Relaxed structures from a DFT study of a vacancy of C next to a vacancy of C in SiC (P63mc); 4H polytype, on the C site with 4 Si at 1.89 Å and the C site with 4 Si at 1.88 to 1.90 Å

They can include metastable forms, forms that only their symmetry keeps from distorting, and reference structures, such as a clean host or a free molecule. Many lattices were held, and may come from another functional. Learned potentials proposed many of the starting structures, and made any amorphous part.

A supercell with the defect (78 C and 80 Si atoms, charge +2), relaxed in r2SCAN:
158
Lattice="-6.1558 10.6622 0 7.6948 -2.6655 -10.0772 -12.3116 -5.3311 0" pbc="T T T"
Si -3.076 -0.002 -10.07
Si 0.003 0 -10.07
Si -4.615 2.664 -10.074
Si -1.533 2.679 -10.07
Si 1.541 2.679 -10.071
Si 0.006 5.376 -10.075
C -6.146 -5.416 -8.233
C -3.091 -5.426 -8.227
C -7.683 -2.692 -8.189
C -4.614 -2.699 -8.198
C -1.557 -2.707 -8.188
C 1.544 -2.672 -8.191
C 4.645 -2.663 -8.203
C -9.252 0.025 -8.177
C -6.157 -0.013 -8.189
C -3.081 -0.009 -8.187
C -0.006 -0.012 -8.186
C 3.079 -0.008 -8.192
C -7.72 2.662 -8.201
C -4.626 2.663 -8.189
C -1.534 2.679 -8.186
C 1.54 2.67 -8.184
C -6.158 5.319 -8.188
C -3.076 5.332 -8.188
C 0.03 5.377 -8.177
Si -4.624 -6.615 -8.105
Si -6.125 -3.617 -7.577
Si -3.107 -3.627 -7.573
Si -0.002 -3.567 -7.559
Si -7.679 -0.905 -7.551
Si -4.616 -0.912 -7.563
Si -1.55 -0.914 -7.563
Si 1.537 -0.895 -7.564
Si 4.618 -0.896 -7.575
Si -6.15 1.757 -7.554
Si -3.08 1.774 -7.559
Si -0.003 1.771 -7.561
Si 3.078 1.768 -7.564
Si -7.697 4.431 -7.567
Si -4.62 4.439 -7.557
Si -3.083 7.099 -7.555
Si -9.155 1.744 -7.457
Si 1.538 4.441 -7.544
Si -1.543 4.457 -7.55
Si -0.056 7.103 -7.458
C -7.666 -6.238 -5.677
C -9.231 -3.562 -5.672
C -6.13 -3.598 -5.675
C -3.105 -3.603 -5.67
C -10.775 -0.884 -5.659
C -7.694 -0.897 -5.661
C -4.625 -0.907 -5.673
C -1.55 -0.909 -5.673
C 1.545 -0.894 -5.673
C -6.159 1.77 -5.663
C -3.081 1.775 -5.671
C -0.005 1.774 -5.673
C -7.718 4.424 -5.665
C -4.625 4.44 -5.662
C -1.537 4.46 -5.664
C -6.159 7.101 -5.663
C -3.079 7.112 -5.661
C -12.308 1.8 -5.61
C -9.232 1.792 -5.614
Si -3.087 -0.01 -5.057
Si -0.004 -0.007 -5.058
Si 3.081 -0.003 -5.051
Si -1.541 2.671 -5.054
Si 1.536 2.66 -5.052
Si -6.202 -5.323 -4.982
Si -7.699 -2.684 -5.04
Si -4.617 -2.674 -5.035
Si -1.536 -2.678 -5.036
Si -12.307 -0.012 -5.01
Si -9.24 -0.023 -5.009
Si -6.153 -0.009 -5.034
Si -10.769 2.686 -4.982
Si -7.67 2.664 -5.006
Si -4.615 2.662 -5.039
Si -9.183 5.337 -4.973
Si -6.152 5.336 -5.027
Si -3.084 5.336 -5.033
Si -4.623 8 -5.035
Si -1.559 7.997 -5.01
C -9.218 -5.341 -3.177
C -10.767 -2.657 -3.176
C -7.688 -2.673 -3.157
C -4.617 -2.671 -3.152
C -6.158 -0.003 -3.15
C -3.093 -0.007 -3.181
C -0.003 0.011 -3.177
C -4.621 2.666 -3.153
C -1.545 2.681 -3.177
C -12.311 0.002 -3.139
C -9.232 0 -3.14
C -13.852 2.666 -3.136
C -10.769 2.675 -3.122
C -7.691 2.667 -3.133
C -12.3 5.32 -3.132
C -9.236 5.326 -3.123
C -6.159 5.334 -3.142
C -3.085 5.341 -3.15
C -7.695 8.001 -3.145
C -4.626 8.007 -3.142
Si -10.754 -4.436 -2.581
Si -1.562 0.9 -2.584
Si -7.702 -4.441 -2.518
Si -12.311 -1.784 -2.534
Si -9.229 -1.78 -2.527
Si -6.154 -1.778 -2.518
Si -3.081 -1.772 -2.526
Si -13.855 0.885 -2.512
Si -10.771 0.879 -2.506
Si -7.69 0.885 -2.508
Si -4.618 0.888 -2.526
Si -12.317 3.545 -2.491
Si -9.223 3.549 -2.486
Si -15.394 3.555 -2.518
Si -6.15 3.558 -2.507
Si -3.084 3.562 -2.532
Si -10.77 6.228 -2.499
Si -7.68 6.235 -2.5
Si -4.62 6.232 -2.51
Si -6.158 8.915 -2.514
C -10.716 -4.415 -0.723
C -1.595 0.922 -0.725
C -12.31 -1.788 -0.642
C -9.219 -1.769 -0.638
C -6.154 -1.778 -0.625
C -13.849 0.887 -0.622
C -10.771 0.887 -0.619
C -7.694 0.891 -0.617
C -4.622 0.891 -0.627
C -15.386 3.558 -0.624
C -12.311 3.553 -0.611
C -9.229 3.562 -0.607
C -6.157 3.565 -0.615
C -3.094 3.576 -0.64
C -13.845 6.217 -0.625
C -10.771 6.222 -0.616
C -7.688 6.249 -0.608
C -4.623 6.25 -0.611
C -9.237 8.892 -0.63
C -6.156 8.969 -0.585
Si -12.314 -5.154 -0.109
Si -10.751 -2.669 -0.051
Si -1.563 2.67 -0.058
Si -7.692 -2.666 -0.004
Si -12.311 -0.012 -0.011
Si -9.231 -0.004 0
Si -6.156 -0.001 -0.004
Si -3.078 0.006 -0.035
Si -16.936 2.705 0
Si -13.851 2.661 0
Si -4.619 2.67 -0.006
Si -15.392 5.331 -0.032
Si -3.083 5.342 -0.004
Si -10.773 8.001 -0.001
